Relaxed structures: R-3m NaHF2(01-12) on P3221 SiO2(10-11)

4 cells of NaHF2(01-12) on 2 of SiO2(10-11), with [01-1-1] along [1-210]; the film is strained by +1.8% and −1.9% in the plane and +0.6% along its normal. The learned potential PET-MAD placed the film on the substrate, for up to three pairs of terminations. DFT then relaxed up to 6 Å on each side of the interface, with the rest of the substrate held and the rest of the film rigid, and the same atoms of each slab alone.

The interface (56 F, 28 H, 28 Na, 72 O and 36 Si atoms), relaxed in r2SCAN+rVV10:
220
Lattice="4.874 0 0 0 13.6808 0 0 0 51.2" pbc="T T F"
O 3.217 0.142 6.83
O 0.78 6.982 6.83
O 3.18 5.485 6.976
O 0.743 12.325 6.976
Si 2.142 6.693 7.44
Si 4.579 13.533 7.44
O 1.702 3.316 7.562
O 4.139 10.157 7.562
Si 2.88 4.304 8.02
Si 0.443 11.144 8.02
O 0.51 1.047 8.174
O 2.947 7.887 8.174
Si 0.67 2.579 8.567
O 4.133 3.442 8.584
Si 3.107 9.419 8.567
O 1.696 10.282 8.584
O 1.983 5.482 9.018
O 4.42 12.323 9.018
O 1.455 2.608 10.016
O 3.892 9.449 10.016
O 3.413 0.697 10.387
Si 1.172 5.924 10.409
O 0.976 7.538 10.387
Si 3.609 12.764 10.409
O 4.59 5.261 10.61
O 2.153 12.101 10.61
Si 2.519 1.904 11.027
Si 0.082 8.745 11.027
O 3.544 3.045 11.605
O 2.13 5.372 11.584
O 1.107 9.886 11.605
O 4.567 12.213 11.584
Si 3.569 4.657 11.732
Si 1.132 11.497 11.732
O 1.675 1.264 12.242
O 4.112 8.105 12.242
O 4.112 5.041 13.2
O 1.675 11.881 13.2
Si 1.132 1.648 13.71
Si 3.569 8.488 13.71
O 1.107 3.26 13.837
O 3.544 10.1 13.837
O 4.529 1.033 13.905
O 2.092 7.874 13.905
Si 0.173 4.455 14.382
Si 2.61 11.295 14.382
O 2.092 1.036 14.859
O 1.107 5.65 14.927
O 4.529 7.876 14.859
O 3.544 12.49 14.927
Si 3.569 0.421 15.054
Si 1.132 7.262 15.054
O 4.112 3.869 15.564
O 1.675 10.709 15.564
O 4.112 0.805 16.522
O 1.675 7.645 16.522
Si 3.569 4.253 17.032
Si 1.132 11.093 17.032
O 2.092 3.638 17.227
O 3.544 5.864 17.159
O 4.529 10.478 17.227
O 1.107 12.705 17.159
Si 0.173 0.219 17.703
Si 2.61 7.059 17.703
O 1.107 1.414 18.249
O 4.529 3.641 18.18
O 3.544 8.255 18.249
O 2.092 10.481 18.18
Si 1.132 3.026 18.375
Si 3.569 9.866 18.375
O 1.675 6.474 18.885
O 4.112 13.314 18.885
O 1.675 3.41 19.844
O 4.112 10.25 19.844
O 4.6 5.943 20.4
Si 1.119 6.755 20.362
Si 3.541 13.633 20.364
O 3.482 1.571 20.498
O 0.837 8.319 20.647
O 2.103 12.918 20.589
Si 2.589 2.801 21.048
Si 4.821 9.578 21.122
O 2.193 6.227 21.46
O 4.529 13.034 21.488
O 3.501 3.971 21.713
Si 3.664 5.585 21.662
O 0.943 10.718 21.686
Si 1.088 12.337 21.72
O 1.646 2.178 22.201
O 3.656 9.134 22.162
O 4.434 6.225 22.94
O 1.595 12.684 23.201
O 1.483 8.197 23.5
Si 2.898 9.016 23.605
Si 1.225 2.298 23.742
O 4.644 1.62 23.864
Si 0.268 7.232 24.023
O 1.229 3.859 24.164
O 2.661 10.479 24.228
Si 2.304 12.031 24.511
O 3.936 8.186 24.553
O 3.644 12.954 24.7
O 2.204 1.51 24.766
Si 3.677 0.866 24.889
O 0.889 6.262 25.159
Si 0.755 4.683 25.471
O 1.407 12.125 25.833
O 4.207 4.195 25.991
F 4.16 1.169 26.372
H 1.33 12.941 26.411
F 1.745 4.335 26.686
H 4.271 3.838 26.964
F 3.991 10.435 27.193
F 4.179 7.22 27.473
H 0.108 10.384 27.632
F 1.58 0.158 27.711
Na 2.653 8.752 27.712
Na 2.592 2.082 27.82
H 0.346 7.107 27.763
Na 2.627 11.955 27.898
Na 3.089 5.457 28.081
F 1.436 6.944 28.15
F 1.146 10.31 28.204
F 4.273 3.537 28.324
F 2.357 2.021 30.011
F 2.671 8.728 30
F 2.605 12.181 30.081
F 2.396 5.164 30.162
Na 1.138 0.198 30.279
Na 0.795 3.602 30.343
Na 1.21 7.041 30.436
Na 1.249 10.422 30.447
H 3.413 1.924 30.491
H 3.687 8.735 30.46
H 3.664 12.162 30.514
H 3.438 5.279 30.596
F 4.433 1.798 30.911
F 4.505 5.435 30.93
F 4.732 8.745 30.913
F 4.714 12.143 30.881
F 1.487 0.163 32.668
F 1.487 3.583 32.668
F 1.487 7.003 32.668
F 1.487 10.423 32.668
H 2.51 0.212 33.147
Na 0.072 1.925 33.146
H 2.51 3.633 33.147
Na 0.072 5.345 33.146
H 2.51 7.053 33.147
Na 0.072 8.765 33.146
H 2.51 10.473 33.147
Na 0.072 12.185 33.146
F 3.531 0.269 33.625
F 3.531 3.689 33.625
F 3.531 7.109 33.625
F 3.531 10.529 33.625
F 0.372 1.873 35.362
F 0.372 5.293 35.362
F 0.372 8.713 35.362
F 0.372 12.133 35.362
Na 3.832 0.215 35.839
H 1.395 1.923 35.841
Na 3.832 3.635 35.839
H 1.395 5.343 35.841
Na 3.832 7.055 35.839
H 1.395 8.763 35.841
Na 3.832 10.475 35.839
H 1.395 12.183 35.841
F 2.417 1.979 36.318
F 2.417 5.399 36.318
F 2.417 8.819 36.318
F 2.417 12.239 36.318
F 4.132 0.163 38.055
F 4.132 3.583 38.055
F 4.132 7.003 38.055
F 4.132 10.423 38.055
H 0.281 0.212 38.534
Na 2.718 1.925 38.532
H 0.281 3.633 38.534
Na 2.718 5.345 38.532
H 0.281 7.053 38.534
Na 2.718 8.765 38.532
H 0.281 10.473 38.534
Na 2.718 12.185 38.532
F 1.303 0.269 39.011
F 1.303 3.689 39.011
F 1.303 7.109 39.011
F 1.303 10.529 39.011
F 3.038 1.95 40.773
F 3.038 5.37 40.773
F 3.038 8.79 40.773
F 3.038 12.21 40.773
H 4.069 1.951 41.238
H 4.069 5.371 41.238
H 4.069 8.791 41.238
H 4.069 12.211 41.238
Na 1.636 0.24 41.279
Na 1.636 3.66 41.279
Na 1.636 7.08 41.279
Na 1.636 10.501 41.279
F 0.22 1.953 41.712
F 0.22 5.373 41.712
F 0.22 8.793 41.712
F 0.22 12.213 41.712
F 1.895 0.242 43.571
F 1.895 3.662 43.571
F 1.895 7.082 43.571
F 1.895 10.503 43.571
Na 0.463 1.953 43.947
Na 0.463 5.373 43.947
Na 0.463 8.793 43.947
Na 0.463 12.213 43.947
H 2.991 0.243 44.021
H 2.991 3.663 44.021
H 2.991 7.084 44.021
H 2.991 10.504 44.021
F 4 0.243 44.422
F 4 3.663 44.422
F 4 7.083 44.422
F 4 10.504 44.422

The strained slab of R-3m NaHF2(01-12) alone (56 F, 28 H and 28 Na atoms), relaxed in r2SCAN+rVV10:
112
Lattice="4.874 0 0 0 13.6808 0 0 0 30.24" pbc="T T F"
F 3.699 0.268 6.536
F 3.7 3.689 6.536
F 3.7 7.109 6.535
F 3.699 10.529 6.536
H 4.702 0.267 6.937
H 4.702 3.689 6.937
H 4.702 7.11 6.936
H 4.702 10.528 6.936
Na 2.352 1.979 7.021
Na 2.353 5.399 7.021
Na 2.352 8.819 7.02
Na 2.352 12.239 7.021
F 0.933 0.269 7.396
F 0.933 3.689 7.396
F 0.933 7.109 7.395
F 0.933 10.529 7.396
F 2.602 1.978 9.248
F 2.602 5.399 9.248
F 2.602 8.818 9.247
F 2.602 12.239 9.248
Na 1.188 0.27 9.684
H 3.633 1.982 9.723
Na 1.188 3.69 9.684
H 3.633 5.398 9.722
Na 1.187 7.11 9.683
H 3.632 8.82 9.722
Na 1.187 10.53 9.684
H 3.633 12.241 9.724
F 4.663 1.981 10.183
F 4.662 5.401 10.183
F 4.663 8.822 10.184
F 4.663 12.242 10.183
F 1.518 0.246 11.948
F 1.518 3.666 11.948
F 1.518 7.086 11.948
F 1.518 10.506 11.948
H 2.541 0.295 12.427
Na 0.104 2.008 12.426
H 2.541 3.716 12.427
Na 0.104 5.428 12.426
H 2.541 7.136 12.427
Na 0.104 8.848 12.426
H 2.541 10.556 12.427
Na 0.104 12.268 12.426
F 3.563 0.352 12.905
F 3.563 3.772 12.905
F 3.563 7.192 12.905
F 3.563 10.612 12.905
F 0.404 1.956 14.642
F 0.404 5.376 14.642
F 0.404 8.796 14.642
F 0.404 12.216 14.642
Na 3.864 0.298 15.119
H 1.427 2.006 15.121
Na 3.864 3.718 15.119
H 1.427 5.426 15.121
Na 3.864 7.138 15.119
H 1.427 8.846 15.121
Na 3.864 10.558 15.119
H 1.427 12.266 15.121
F 2.449 2.062 15.598
F 2.449 5.482 15.598
F 2.449 8.902 15.598
F 2.449 12.322 15.598
F 4.164 0.246 17.335
F 4.164 3.666 17.335
F 4.164 7.086 17.335
F 4.164 10.506 17.335
H 0.313 0.295 17.814
Na 2.749 2.008 17.812
H 0.313 3.716 17.814
Na 2.749 5.428 17.812
H 0.313 7.136 17.814
Na 2.749 8.848 17.812
H 0.313 10.556 17.814
Na 2.749 12.268 17.812
F 1.335 0.352 18.291
F 1.335 3.772 18.291
F 1.335 7.192 18.291
F 1.335 10.612 18.291
F 3.07 2.033 20.053
F 3.07 5.453 20.053
F 3.07 8.873 20.053
F 3.07 12.293 20.053
H 4.1 2.034 20.518
H 4.1 5.454 20.518
H 4.1 8.874 20.518
H 4.1 12.294 20.518
Na 1.668 0.323 20.559
Na 1.668 3.743 20.559
Na 1.668 7.163 20.559
Na 1.668 10.584 20.559
F 0.252 2.036 20.992
F 0.252 5.456 20.992
F 0.252 8.876 20.992
F 0.252 12.296 20.992
F 1.927 0.325 22.851
F 1.927 3.745 22.851
F 1.927 7.165 22.851
F 1.927 10.586 22.851
Na 0.495 2.036 23.227
Na 0.495 5.456 23.227
Na 0.495 8.876 23.227
Na 0.495 12.296 23.227
H 3.022 0.326 23.301
H 3.022 3.747 23.301
H 3.022 7.167 23.301
H 3.022 10.587 23.301
F 4.032 0.326 23.701
F 4.032 3.746 23.701
F 4.032 7.166 23.701
F 4.032 10.587 23.701

The interface (56 F, 28 H, 28 Na, 72 O and 36 Si atoms), relaxed in r2SCAN+rVV10:
220
Lattice="4.874 0 0 0 13.6808 0 0 0 53.76" pbc="T T F"
O 4.256 2.595 7.152
O 1.819 9.435 7.152
Si 3.633 3.105 8.445
Si 1.196 9.945 8.445
O 3.651 4.836 8.644
O 1.214 11.677 8.644
O 2.072 2.795 8.832
O 4.509 9.635 8.832
Si 3.029 5.871 9.607
Si 0.592 12.712 9.607
O 1.151 0.482 9.703
O 3.588 7.322 9.703
O 4.458 2.668 9.84
O 2.021 9.509 9.84
Si 1.095 2.146 9.894
Si 3.532 8.986 9.894
O 1.733 5.514 10.449
O 4.17 12.354 10.449
O 1.631 2.411 11.401
O 4.068 9.251 11.401
Si 1.123 5.906 11.923
Si 3.56 12.747 11.923
O 3.544 0.659 12.027
O 4.487 5.304 12.018
O 1.107 7.499 12.027
O 2.05 12.145 12.018
Si 2.595 1.862 12.553
Si 0.158 8.702 12.553
O 2.075 5.252 13.039
O 4.512 12.092 13.039
O 3.544 3.045 13.098
O 1.107 9.886 13.098
Si 3.569 4.657 13.225
Si 1.132 11.497 13.225
O 1.675 1.264 13.734
O 4.112 8.105 13.734
O 4.112 5.041 14.693
O 1.675 11.881 14.693
Si 1.132 1.648 15.203
Si 3.569 8.488 15.203
O 1.107 3.26 15.329
O 3.544 10.1 15.329
O 4.529 1.033 15.398
O 2.092 7.874 15.398
Si 0.173 4.455 15.874
Si 2.61 11.295 15.874
O 2.092 1.036 16.351
O 1.107 5.65 16.419
O 4.529 7.876 16.351
O 3.544 12.49 16.419
Si 3.569 0.421 16.546
Si 1.132 7.262 16.546
O 4.112 3.869 17.056
O 1.675 10.709 17.056
O 4.112 0.805 18.014
O 1.675 7.645 18.014
Si 3.569 4.253 18.524
Si 1.132 11.093 18.524
O 2.092 3.638 18.719
O 3.544 5.864 18.651
O 4.529 10.478 18.719
O 1.107 12.705 18.651
Si 0.173 0.219 19.196
Si 2.61 7.059 19.196
O 1.107 1.414 19.741
O 4.529 3.641 19.673
O 3.544 8.255 19.741
O 2.092 10.481 19.673
Si 1.132 3.026 19.868
Si 3.569 9.866 19.868
O 1.675 6.474 20.378
O 4.112 13.314 20.378
O 1.675 3.41 21.336
O 4.112 10.25 21.336
Si 3.553 0.033 21.834
Si 1.054 6.808 21.832
O 3.542 1.632 22.028
O 4.467 6.115 21.971
O 0.94 8.398 22.004
O 2.041 13.182 22.006
Si 2.545 2.801 22.546
Si 0.14 9.68 22.575
O 1.225 10.867 22.877
O 2.013 6.149 22.958
O 4.469 13.016 23.008
Si 1.112 12.433 23.077
O 3.457 3.969 23.172
Si 3.506 5.594 23.163
O 1.474 2.194 23.598
O 4.15 9.469 23.871
O 4.1 6.061 24.591
O 1.666 12.815 24.596
O 2.079 8.525 24.651
Si 0.811 2.514 25.034
O 4.194 1.875 25.122
O 0.84 4.096 25.313
Si 3.394 9.267 25.379
Si 2.815 12.403 25.593
O 3.359 10.975 25.692
Si 0.167 5.485 25.767
O 1.719 1.776 26.144
Si 1.327 8.155 26.065
O 1.292 6.519 26.223
O 4.694 8.658 26.158
Si 3.278 1.527 26.428
O 3.389 13.526 26.535
O 2.433 8.956 26.915
F 4.083 5.172 27
O 3.804 2.321 27.68
H 3.266 2.933 28.37
F 0.447 10.731 28.498
F 0.878 0.182 28.803
F 0.272 7.354 28.793
Na 3.719 9.09 28.874
H 1.409 10.784 28.974
H 1.87 0.318 29.244
Na 3.672 5.746 29.182
H 1.256 7.404 29.254
Na 4.123 12.386 29.259
F 2.943 3.647 29.449
F 2.477 10.911 29.547
Na 4.709 1.941 29.664
F 2.344 7.412 29.723
F 2.907 0.504 29.753
F 4.25 9.123 31.294
F 4.251 5.686 31.375
F 4.286 12.427 31.494
F 4.287 2.228 31.769
Na 2.884 3.966 31.838
H 0.346 9.11 31.819
Na 2.791 10.759 31.839
H 0.413 5.684 31.872
Na 2.835 7.434 31.9
Na 2.914 0.472 31.983
H 0.431 12.455 31.973
H 0.484 2.247 32.146
F 1.564 2.238 32.41
F 1.429 5.65 32.353
F 1.369 9.101 32.394
F 1.47 12.515 32.42
F 3.212 0.508 34.161
F 3.212 3.928 34.161
F 3.212 7.348 34.161
F 3.212 10.769 34.161
H 4.235 0.558 34.64
Na 1.797 2.27 34.639
H 4.235 3.978 34.64
Na 1.797 5.691 34.639
H 4.235 7.398 34.64
Na 1.797 9.111 34.639
H 4.235 10.819 34.64
Na 1.797 12.531 34.639
F 0.382 0.614 35.117
F 0.382 4.035 35.117
F 0.382 7.455 35.117
F 0.382 10.875 35.117
F 2.097 2.218 36.854
F 2.097 5.638 36.854
F 2.097 9.059 36.854
F 2.097 12.479 36.854
Na 0.683 0.56 37.332
H 3.12 2.268 37.334
Na 0.683 3.98 37.332
H 3.12 5.688 37.334
Na 0.683 7.401 37.332
H 3.12 9.109 37.334
Na 0.683 10.821 37.332
H 3.12 12.529 37.334
F 4.142 2.324 37.811
F 4.142 5.745 37.811
F 4.142 9.165 37.811
F 4.142 12.585 37.811
F 0.983 0.508 39.548
F 0.983 3.928 39.548
F 0.983 7.348 39.548
F 0.983 10.769 39.548
H 2.006 0.558 40.027
Na 4.442 2.27 40.025
H 2.006 3.978 40.027
Na 4.442 5.691 40.025
H 2.006 7.398 40.027
Na 4.442 9.111 40.025
H 2.006 10.819 40.027
Na 4.442 12.531 40.025
F 3.028 0.614 40.504
F 3.028 4.035 40.504
F 3.028 7.455 40.504
F 3.028 10.875 40.504
F 4.764 2.295 42.266
F 4.764 5.716 42.266
F 4.764 9.136 42.266
F 4.764 12.556 42.266
H 0.92 2.296 42.731
H 0.92 5.716 42.731
H 0.92 9.136 42.731
H 0.92 12.557 42.731
Na 3.361 0.586 42.772
Na 3.361 4.006 42.772
Na 3.361 7.426 42.772
Na 3.361 10.846 42.772
F 1.945 2.298 43.205
F 1.945 5.718 43.205
F 1.945 9.139 43.205
F 1.945 12.559 43.205
F 3.62 0.588 45.063
F 3.62 4.008 45.063
F 3.62 7.428 45.063
F 3.62 10.848 45.063
Na 2.188 2.298 45.439
Na 2.188 5.718 45.439
Na 2.188 9.139 45.439
Na 2.188 12.559 45.439
H 4.716 0.589 45.513
H 4.716 4.009 45.513
H 4.716 7.429 45.513
H 4.716 10.85 45.513
F 0.851 0.589 45.914
F 0.851 4.009 45.914
F 0.851 7.429 45.914
F 0.851 10.849 45.914
